Relaxed structures from a DFT study of anatase TiO2 with 1 Sc for Ti and 1 Sb for Ti in 8 formula units; lowest arrangement found, stress-free

They can include metastable forms, forms that only their symmetry keeps from distorting, and reference structures, such as a clean host or a free molecule. Many lattices were held, and may come from another functional. Learned potentials proposed many of the starting structures, and made any amorphous part.

A crystal, started in the anatase structure (ScTi6SbO16), loosely relaxed in PBEsol with the lattice free:
{"group": "P-42m", "cell": {"a": 5.399, "c": 9.712}, "sites": [["O", "2g", 0, 0, 0.2117], ["O", "2h", 0.5, 0.5, 0.2197], ["O", "4m", 0, 0.5, 0.2979], ["O", "4n", 0.246, 0.246, 0.0538], ["O", "4n", 0.249, 0.249, 0.4609], ["Sb", "1a", 0, 0, 0], ["Sc", "1d", 0.5, 0.5, 0], ["Ti", "2f", 0, 0.5, 0.5], ["Ti", "4n", 0.2554, 0.2554, 0.2591]]}

A crystal, started in the anatase structure (ScTi6SbO16), loosely relaxed in PBEsol with the lattice free:
{"group": "P2", "cell": {"a": 5.397, "b": 5.395, "c": 9.753, "beta": 90.29}, "sites": [["O", "2e", 0.0006, 0.7505, 0.7166], ["O", "2e", 0.0029, 0.2499, 0.7959], ["O", "2e", 0.2537, 0.0012, 0.0431], ["O", "2e", 0.2543, 0.5064, 0.9567], ["O", "2e", 0.2588, 0.0089, 0.4491], ["O", "2e", 0.2597, 0.4919, 0.5502], ["O", "2e", 0.4973, 0.7492, 0.2028], ["O", "2e", 0.4987, 0.2505, 0.2881], ["Sb", "1a", 0, 0.2553, 0], ["Sc", "1b", 0, 0.7502, 0.5], ["Ti", "1c", 0.5, 0.7556, 0], ["Ti", "1d", 0.5, 0.2502, 0.5], ["Ti", "2e", 0.2446, 0.986, 0.2549], ["Ti", "2e", 0.2659, 0.4969, 0.7448]]}

A crystal, started in the anatase structure (ScTi6SbO16), relaxed in PBEsol with the lattice free:
{"group": "Cm", "cell": {"a": 7.628, "b": 7.617, "c": 9.758, "beta": 90.14}, "sites": [["O", "2a", 0.2359, 0.5, 0.5533], ["O", "2a", 0.2448, 0, 0.9586], ["O", "2a", 0.2452, 0.5, 0.9593], ["O", "2a", 0.2553, 0, 0.5501], ["O", "2a", 0.4936, 0.5, 0.7145], ["O", "2a", 0.4945, 0.5, 0.2793], ["O", "2a", 0.497, 0, 0.2854], ["O", "2a", 0.4991, 0, 0.7111], ["O", "4b", 0.2458, 0.2493, 0.2049], ["O", "4b", 0.246, 0.2538, 0.7991], ["O", "4b", 0.4954, 0.2483, 0.0422], ["O", "4b", 0.4967, 0.2414, 0.4457], ["Sb", "2a", 0.2472, 0, 0.7539], ["Sc", "2a", 0.4922, 0.5, 0.4937], ["Ti", "2a", 0.247, 0.5, 0.7499], ["Ti", "2a", 0.499, 0, 0.4927], ["Ti", "4b", 0.2439, 0.2566, 0.0082], ["Ti", "4b", 0.4961, 0.2506, 0.2483]]}

A crystal, started in the anatase structure (ScTi6SbO16), relaxed in r2SCAN+rVV10 with the lattice free:
{"group": "Cm", "cell": {"a": 7.629, "b": 7.624, "c": 9.723, "beta": 90.13}, "sites": [["O", "2a", 0.2355, 0.5, 0.5529], ["O", "2a", 0.2448, 0, 0.9585], ["O", "2a", 0.2458, 0.5, 0.9596], ["O", "2a", 0.2553, 0, 0.5506], ["O", "2a", 0.4941, 0.5, 0.7163], ["O", "2a", 0.495, 0.5, 0.2787], ["O", "2a", 0.4973, 0, 0.2853], ["O", "2a", 0.498, 0, 0.7137], ["O", "4b", 0.2459, 0.2529, 0.7973], ["O", "4b", 0.246, 0.2494, 0.2049], ["O", "4b", 0.4956, 0.248, 0.0412], ["O", "4b", 0.4961, 0.2414, 0.4465], ["Sb", "2a", 0.2467, 0, 0.754], ["Sc", "2a", 0.4924, 0.5, 0.4944], ["Ti", "2a", 0.2461, 0.5, 0.7501], ["Ti", "2a", 0.4988, 0, 0.4928], ["Ti", "4b", 0.2447, 0.2563, 0.0074], ["Ti", "4b", 0.4962, 0.2508, 0.2483]]}

A crystal, started in the anatase structure (ScTi6SbO16), relaxed in LDA with the lattice free:
{"group": "Cm", "cell": {"a": 7.569, "b": 7.559, "c": 9.669, "beta": 90.14}, "sites": [["O", "2a", 0.2362, 0.5, 0.5529], ["O", "2a", 0.2449, 0, 0.9591], ["O", "2a", 0.2451, 0.5, 0.9593], ["O", "2a", 0.2551, 0, 0.5495], ["O", "2a", 0.4935, 0.5, 0.7148], ["O", "2a", 0.4941, 0.5, 0.2789], ["O", "2a", 0.497, 0, 0.2851], ["O", "2a", 0.4991, 0, 0.711], ["O", "4b", 0.2457, 0.249, 0.2055], ["O", "4b", 0.2458, 0.2538, 0.7988], ["O", "4b", 0.4953, 0.2484, 0.0418], ["O", "4b", 0.4969, 0.2416, 0.4462], ["Sb", "2a", 0.2471, 0, 0.7537], ["Sc", "2a", 0.4921, 0.5, 0.4935], ["Ti", "2a", 0.2471, 0.5, 0.7501], ["Ti", "2a", 0.4991, 0, 0.4927], ["Ti", "4b", 0.2445, 0.2563, 0.0082], ["Ti", "4b", 0.496, 0.2506, 0.2484]]}
